Relaxed surfaces of Pd5B2 (C2/c)

Miller indices refer to the conventional cell with roughly a = 12.8 Å, b = 5.0 Å, c = 5.5 Å, beta = 97.0°. A slab's termination, or an adsorbate's site, needn't be the most stable one. Unless it was free, the lattice is the bulk crystal's, which may come from another functional.

A (11-2) slab (20 B and 50 Pd atoms), relaxed in r2SCAN:
70
Lattice="6.8945 0 0 -2.6913 10.5317 0 0 0 25.5294" pbc="T T F"
Pd 3.594 5.491 7.254
Pd -0.714 7.193 7.595
B -1.092 9.309 7.599
Pd 1.793 0.783 7.664
B 0.681 5.476 7.708
Pd 3.76 8.429 7.842
Pd 1.084 9.357 7.934
Pd 4.065 2.525 7.955
Pd 1.606 3.642 8.14
Pd -0.963 4.466 8.192
Pd 6.032 0.582 8.354
B -0.146 2.522 8.585
B 4.458 6.556 8.739
Pd 1.732 6.718 8.818
B 2.521 9.411 9.495
B 3.102 2.831 9.727
Pd -1.37 9.391 9.654
Pd 3.667 0.716 10.008
Pd 3.708 4.851 9.981
Pd 1.178 1.773 10.219
Pd 5.555 2.746 10.341
Pd -0.851 6.488 10.287
Pd 3.593 7.58 10.602
Pd 1.018 4.499 10.77
Pd 1.049 8.569 10.773
B 1.654 6.511 11.015
Pd 3.385 10.438 11.189
B -0.56 10.484 11.246
Pd 3.09 2.809 11.927
B 0.127 2.857 11.922
B 5.023 6.743 12.15
Pd 5.478 4.648 12.389
Pd -1.363 8.783 12.394
Pd 2.996 5.684 12.619
Pd 3.631 0.004 12.767
Pd 0.454 6.656 12.762
Pd 1.09 0.977 12.91
Pd 5.502 2.013 13.14
Pd 2.757 8.41 13.136
B 3.265 10.45 13.379
B 3.958 3.804 13.608
Pd 0.995 3.852 13.602
B 1.954 6.709 14.284
Pd 4.903 6.754 14.34
B 2.431 0.15 14.514
Pd 3.067 2.161 14.759
Pd 0.345 8.624 14.757
Pd -2.199 9.613 14.927
Pd 4.936 0.172 15.242
Pd 5.425 3.915 15.189
Pd 2.907 4.888 15.311
Pd 0.377 1.809 15.548
Pd 0.419 5.945 15.521
B 0.984 3.829 15.802
Pd 2.764 7.801 15.875
B -1.127 7.781 16.034
Pd -0.338 10.475 16.711
B 6.522 0.105 16.79
B 4.231 4.139 16.945
Pd 4.948 6.079 17.175
Pd 5.048 2.194 17.337
Pd 2.48 3.018 17.39
Pd 0.02 4.136 17.575
Pd 0.31 7.836 17.596
Pd 4.528 8.764 17.688
B 3.404 1.185 17.821
Pd 2.293 5.878 17.865
B 2.486 7.883 17.931
Pd 2.108 9.999 17.934
Pd 0.491 1.169 18.275

A (310) slab (16 B and 40 Pd atoms), relaxed in r2SCAN:
56
Lattice="5.4917 0 0 -0.7961 9.8037 0 0 0 26.9107" pbc="T T F"
Pd 4.081 1.986 7.236
B 3.04 0.315 7.524
Pd 1.318 1.366 7.645
Pd 4.082 9.119 7.739
Pd 1.331 8.414 8.274
Pd 3.286 6.341 8.35
B 4.359 4.573 8.648
Pd 0.551 5.782 8.749
Pd 2.507 3.666 8.864
B -0.585 7.658 8.989
Pd -0.194 2.956 9.478
Pd 3.243 0.872 9.644
Pd 0.546 0.327 10.07
B 1.702 2.242 10.25
B 2.165 6.285 10.31
Pd 3.344 8.092 10.422
Pd 4.059 5.236 10.768
Pd 0.589 7.583 10.833
Pd 1.322 4.598 11.322
B 4.457 0.642 11.428
Pd 3.348 2.604 11.696
Pd 0.581 2.075 12.13
Pd 1.745 9.78 12.223
B 4.97 4.099 12.366
Pd 2.463 6.759 12.728
Pd 4.486 9.068 12.789
Pd -0.275 6.269 13.142
B 0.899 8.104 13.2
B 2.204 2.482 13.71
Pd 3.378 4.317 13.768
Pd 4.109 1.519 14.122
Pd 0.64 3.828 14.182
B 3.625 6.487 14.545
Pd 1.359 0.806 14.687
Pd 2.522 8.511 14.781
Pd -0.245 7.983 15.214
B 4.934 0.141 15.483
Pd 1.781 5.989 15.588
Pd 2.514 3.003 16.077
Pd 4.536 5.351 16.143
Pd 5.251 2.495 16.489
B 0.939 4.302 16.601
B 1.401 8.345 16.661
Pd 3.353 0.456 16.841
Pd -0.14 9.715 17.267
Pd 3.297 7.631 17.433
B 3.689 2.929 17.922
Pd 0.596 6.921 18.047
Pd 2.553 4.805 18.162
B 4.236 6.014 18.263
Pd 1.772 2.172 18.637
Pd -0.182 4.245 18.561
Pd 4.513 1.468 19.172
Pd 1.786 9.221 19.266
B 0.859 0.468 19.387
Pd 4.514 8.601 19.674

A (201) slab (12 B and 30 Pd atoms), relaxed in r2SCAN:
42
Lattice="4.9605 0 0 2.4802 8.9602 0 0 0 25.1436" pbc="T T F"
Pd 2.926 0.612 7.301
Pd 2.964 8.025 7.625
Pd 4.663 2.939 7.704
Pd 5.458 6.583 7.689
B 6.002 4.528 7.848
B 1.064 1.045 7.954
Pd 2.97 5.156 8.103
Pd 2.041 2.678 8.981
B 3.943 6.759 9.188
Pd 4.642 0.959 9.556
Pd 5.215 4.864 9.733
Pd 4.644 8.639 9.73
B 3.957 2.953 9.844
Pd 2.065 7.044 10.176
Pd 2.873 4.465 11.053
B 5.967 8.541 11.394
Pd 5.316 2.888 11.539
Pd 2.86 1.645 11.596
Pd 4.597 6.732 11.639
B 5.931 4.906 11.875
Pd 0.457 0.037 12.127
Pd 2.023 6.418 13.017
B 1.509 1.55 13.269
Pd 4.581 4.81 13.548
Pd 5.324 8.684 13.505
Pd 2.124 3.567 13.604
B 3.954 6.875 13.75
Pd 4.568 1.99 14.09
Pd 2.895 8.371 14.967
B 3.484 3.502 15.299
Pd 2.226 1.591 15.411
Pd 5.276 6.776 15.414
Pd 2.799 5.496 15.588
B 5.978 8.657 15.955
Pd 5.4 3.777 16.162
Pd 4.47 1.299 17.041
B 6.377 5.411 17.19
B 1.438 1.927 17.295
Pd 2.778 3.516 17.439
Pd 6.957 7.39 17.518
Pd 4.463 8.833 17.455
Pd 4.515 5.843 17.843
